Relaxed structures from a DFT study of gaseous SiOCl; name: chlorooxosilicon

They can include metastable forms and fragments. An ion may have rearranged or come apart. Learned potentials proposed many of the starting structures.

The neutral form of SiOCl (1 Cl, 1 O and 1 Si atoms, doublet), relaxed in ωB97X-D3(BJ):
3
pbc="F F F"
Si 0.105 0.489 0.266
O -1.323 0.209 0.705
Cl 1.218 -0.698 -0.972

The cation of SiOCl (1 Cl, 1 O and 1 Si atoms, charge +1, singlet), relaxed in ωB97X-D3(BJ):
3
pbc="F F F"
Si -0.121 0.028 0.071
O -1.381 0.317 0.805
Cl 1.502 -0.345 -0.876

The anion of SiOCl (1 Cl, 1 O and 1 Si atoms, charge -1, singlet), relaxed in ωB97X-D3(BJ):
3
pbc="F F F"
Si 0.201 0.67 0.346
O -1.244 0.28 0.717
Cl 1.043 -0.95 -1.063
